Relaxed structures: Ag2CdSiS4

In Ag2CdSiS4, one Si atom in 4 was replaced by Sn or Bi. All runs used one cell of 32 atoms, in which the atoms and the lattice relaxed.

Ag2CdSiS4 (Pmn21), relaxed in HSE06:
{"group": "Pmn2_1", "cell": {"a": 7.695, "b": 7.08, "c": 6.612}, "sites": [["Ag", "4b", 0.2419, 0.8295, 0.9972], ["Cd", "2a", 0, 0.6368, 0.4819], ["S", "2a", 0, 0.3208, 0.3051], ["S", "2a", 0, 0.6065, 0.8686], ["S", "4b", 0.2253, 0.176, 0.8804], ["Si", "2a", 0, 0.3258, 0.9831]]}

Sn substituting for Si in Ag2CdSiS4 (Pmn21), 1 in 4, relaxed in HSE06:
32
Lattice="0 7.133 6.6654 0 -7.1098 6.6411 7.7939 -0.0116 -6.6533" pbc="T T T"
Ag 5.755 1.204 -3.229
S 5.659 -1.292 -2.544
Ag 1.98 -1.277 0.026
Ag 5.858 -1.167 -0.009
Cd 3.952 2.581 0.138
S 6.066 1.283 0.771
S 5.844 -5.971 0.862
S 1.95 1.15 0.874
S 3.941 -2.316 1.319
S 3.853 4.805 1.331
Cd 0 -2.56 3.35
Ag 5.719 1.195 3.307
Si 3.892 -2.328 3.45
Ag 2.039 1.216 3.425
Si 3.902 4.794 3.462
S 2.135 -1.281 4.11
S 5.609 -1.242 4.143
S 3.883 -4.312 4.222
S 3.911 2.81 4.234
S 2.185 5.879 4.155
S 0 2.318 4.597
Ag 1.936 -1.155 6.645
Ag 5.814 -1.265 6.679
Si 0 2.357 6.735
Sn 0 -4.776 6.76
Cd 3.842 2.592 6.791
S 1.728 1.295 7.424
S 0 4.366 7.453
S 0 -2.544 7.61
Ag 2.075 1.206 9.96
Cd 0 -2.495 10.163
S 0 2.274 11.036

Sn substituting for Si in Ag2CdSiS4 (Pmn21), 1 in 4, relaxed in PBEsol:
32
Lattice="0 6.9603 6.589 0 -6.9397 6.5671 7.7128 -0.0103 -6.5781" pbc="T T T"
Ag 5.696 1.205 -3.208
S 5.618 -1.215 -2.489
Ag 1.963 -1.284 0.011
Ag 5.794 -1.166 -0.028
Cd 3.901 2.504 0.138
S 5.983 1.209 0.784
S 5.765 -5.882 0.884
S 1.948 1.068 0.895
S 3.908 -2.226 1.279
S 3.805 4.724 1.29
Ag 5.655 1.195 3.244
Cd 0 -2.485 3.32
Si 3.853 -2.258 3.417
Ag 2.017 1.215 3.37
Si 3.86 4.692 3.428
S 2.095 -1.205 4.089
S 5.567 -1.164 4.123
S 2.145 5.786 4.134
S 3.84 -4.255 4.175
S 3.872 2.695 4.186
S 0 2.224 4.517
Ag 5.75 -1.274 6.59
Ag 1.919 -1.156 6.551
Sn 0 -4.668 6.689
Si 0 2.288 6.664
Cd 3.811 2.514 6.716
S 1.729 1.219 7.362
S 0 4.309 7.369
S 0 -2.418 7.531
Ag 2.058 1.205 9.822
Cd 0 -2.421 10.058
S 0 2.177 10.876

Sn substituting for Si in Ag2CdSiS4 (Pmn21), 1 in 4, relaxed in r2SCAN:
32
Lattice="0 7.097 6.6638 0 -7.07 6.6352 7.7492 -0.0135 -6.6495" pbc="T T T"
Ag 5.703 1.211 -3.234
S 5.638 -1.264 -2.539
Ag 1.963 -1.288 0.011
Ag 5.824 -1.173 -0.028
Cd 3.926 2.566 0.148
S 6.025 1.252 0.777
S 5.801 -5.969 0.872
S 1.948 1.115 0.886
S 3.921 -2.291 1.321
S 3.828 4.793 1.335
Ag 5.654 1.207 3.286
Cd 0 -2.553 3.35
Ag 2.046 1.224 3.415
Si 3.87 -2.299 3.451
Si 3.88 4.785 3.465
S 2.112 -1.25 4.111
S 5.582 -1.205 4.147
S 3.861 -4.281 4.231
S 3.888 2.802 4.245
S 2.167 5.878 4.161
S 0 2.293 4.593
Ag 1.925 -1.159 6.622
Ag 5.786 -1.275 6.66
Si 0 2.333 6.732
Sn 0 -4.759 6.754
Cd 3.823 2.579 6.797
S 1.724 1.265 7.426
S 0 4.343 7.453
S 0 -2.519 7.61
Ag 2.095 1.221 9.935
Cd 0 -2.473 10.163
S 0 2.238 11.022

Sn substituting for Si in Ag2CdSiS4 (Pmn21), 1 in 4, relaxed in r2SCAN+D3(BJ)-ATM:
32
Lattice="0 7.0659 6.6423 0 -7.0363 6.611 7.7037 -0.0148 -6.6267" pbc="T T T"
Ag 5.664 1.211 -3.224
S 5.611 -1.25 -2.531
Ag 1.947 -1.288 0.006
Ag 5.791 -1.173 -0.036
Cd 3.902 2.554 0.152
S 5.986 1.235 0.775
S 5.763 -5.952 0.871
S 1.941 1.099 0.887
S 3.899 -2.277 1.315
S 3.804 4.775 1.331
Cd 0 -2.544 3.341
Ag 5.61 1.208 3.267
Si 3.847 -2.281 3.44
Ag 2.039 1.226 3.402
Si 3.857 4.77 3.456
S 2.093 -1.235 4.096
S 5.553 -1.188 4.134
S 2.15 5.863 4.149
S 3.838 -4.257 4.222
S 3.865 2.794 4.238
S 0 2.281 4.575
Ag 5.757 -1.273 6.633
Ag 1.913 -1.158 6.591
Sn 0 -4.741 6.731
Si 0 2.318 6.709
Cd 3.801 2.569 6.779
S 1.718 1.25 7.401
S 0 4.322 7.432
S 0 -2.507 7.587
Ag 2.094 1.223 9.894
Cd 0 -2.457 10.13
S 0 2.221 10.982

Bi substituting for Si in Ag2CdSiS4 (Pmn21), 1 in 4, spin-polarized, relaxed in HSE06:
32
Lattice="0 7.1616 6.6958 0 -7.1238 6.6562 7.8522 -0.0189 -6.676" pbc="T T T"
Ag 5.79 1.202 -3.208
S 5.711 -1.325 -2.565
Ag 2.057 -1.308 0.046
Ag 5.893 -1.15 -0.032
Cd 4.006 2.583 0.144
S 6.128 1.309 0.75
S 5.762 -6.061 0.911
S 2.09 1.082 0.931
S 4.007 -2.347 1.338
S 3.846 4.796 1.357
Cd 0 -2.571 3.296
Ag 5.745 1.184 3.288
Si 3.916 -2.343 3.469
Ag 2.062 1.221 3.468
Si 3.937 4.8 3.489
S 2.141 -1.306 4.111
S 3.9 -4.328 4.244
S 5.615 -1.24 4.18
S 2.237 5.903 4.2
S 3.952 2.815 4.264
S 0 2.351 4.591
Ag 1.959 -1.131 6.644
Ag 5.795 -1.289 6.722
Si 0 2.39 6.734
Bi 0 -4.756 6.796
Cd 3.847 2.602 6.82
S 1.725 1.327 7.426
S 0 4.412 7.426
S 0 -2.347 7.711
Ag 2.107 1.203 9.964
Cd 0 -2.431 10.247
S 0 2.265 10.935

Bi substituting for Si in Ag2CdSiS4 (Pmn21), 1 in 4, spin-polarized, relaxed in PBEsol:
32
Lattice="0 6.9783 6.6248 0 -6.9462 6.5905 7.7644 -0.0161 -6.6076" pbc="T T T"
Ag 5.73 1.194 -3.191
S 5.67 -1.25 -2.513
Ag 5.838 -1.166 -0.056
Ag 2.041 -1.305 0.04
Cd 3.935 2.499 0.143
S 6.033 1.228 0.753
S 5.697 -5.956 0.942
S 2.067 1.006 0.959
S 3.975 -2.253 1.302
S 3.79 4.709 1.319
Ag 5.675 1.186 3.213
Cd 0 -2.506 3.262
Si 3.875 -2.272 3.442
Ag 2.035 1.21 3.417
Si 3.889 4.69 3.459
S 2.094 -1.234 4.095
S 3.856 -4.271 4.201
S 5.563 -1.153 4.173
S 3.909 2.692 4.218
S 2.201 5.809 4.19
S 0 2.251 4.516
Ag 5.724 -1.288 6.648
Ag 1.926 -1.15 6.552
Bi 0 -4.615 6.722
Si 0 2.312 6.667
Cd 3.829 2.515 6.751
S 0 4.348 7.342
S 1.732 1.244 7.361
S 0 -2.2 7.674
Ag 2.09 1.202 9.821
Cd 0 -2.349 10.175
S 0 2.149 10.767

Bi substituting for Si in Ag2CdSiS4 (Pmn21), 1 in 4, spin-polarized, relaxed in r2SCAN:
32
Lattice="0 7.1181 6.7104 0 -7.0673 6.6567 7.8015 -0.0254 -6.6835" pbc="T T T"
Ag 5.735 1.198 -3.215
S 5.695 -1.307 -2.568
Ag 5.866 -1.165 -0.064
Ag 2.056 -1.305 0.044
Cd 3.963 2.562 0.159
S 6.077 1.274 0.746
S 5.736 -6.038 0.929
S 2.065 1.055 0.956
S 3.992 -2.319 1.349
S 3.81 4.774 1.376
Cd 0 -2.58 3.28
Ag 5.672 1.194 3.252
Si 3.889 -2.313 3.48
Ag 2.066 1.223 3.469
Si 3.912 4.78 3.507
S 2.106 -1.282 4.115
S 5.573 -1.193 4.205
S 2.229 5.899 4.232
S 3.873 -4.296 4.261
S 3.928 2.796 4.288
S 0 2.325 4.594
Ag 1.936 -1.139 6.619
Ag 5.745 -1.279 6.727
Si 0 2.368 6.737
Bi 0 -4.688 6.782
Cd 3.838 2.587 6.842
S 1.724 1.3 7.43
S 0 4.392 7.425
S 0 -2.276 7.76
Ag 2.129 1.219 9.935
Cd 0 -2.383 10.289
S 0 2.205 10.911

Bi substituting for Si in Ag2CdSiS4 (Pmn21), 1 in 4, spin-polarized, relaxed in r2SCAN+D3(BJ)-ATM:
32
Lattice="0 7.0828 6.6978 0 -7.0249 6.6363 7.7528 -0.0289 -6.667" pbc="T T T"
Ag 5.698 1.194 -3.205
S 5.67 -1.297 -2.566
Ag 5.83 -1.167 -0.079
Ag 2.045 -1.301 0.041
Cd 3.932 2.548 0.164
S 6.033 1.257 0.742
S 5.709 -6.009 0.929
S 2.044 1.045 0.96
S 3.971 -2.303 1.347
S 3.781 4.751 1.378
Ag 5.62 1.193 3.229
Cd 0 -2.576 3.267
Si 3.865 -2.295 3.473
Ag 2.054 1.223 3.462
Si 3.888 4.759 3.504
S 2.083 -1.268 4.101
S 5.537 -1.172 4.201
S 2.216 5.882 4.232
S 3.848 -4.272 4.256
S 3.905 2.782 4.287
S 0 2.315 4.584
Ag 1.923 -1.138 6.588
Ag 5.708 -1.272 6.708
Si 0 2.354 6.721
Bi 0 -4.647 6.755
Cd 3.821 2.577 6.831
S 1.719 1.285 7.409
S 0 4.373 7.411
S 0 -2.248 7.756
Ag 2.132 1.222 9.896
Cd 0 -2.355 10.275
S 0 2.178 10.876
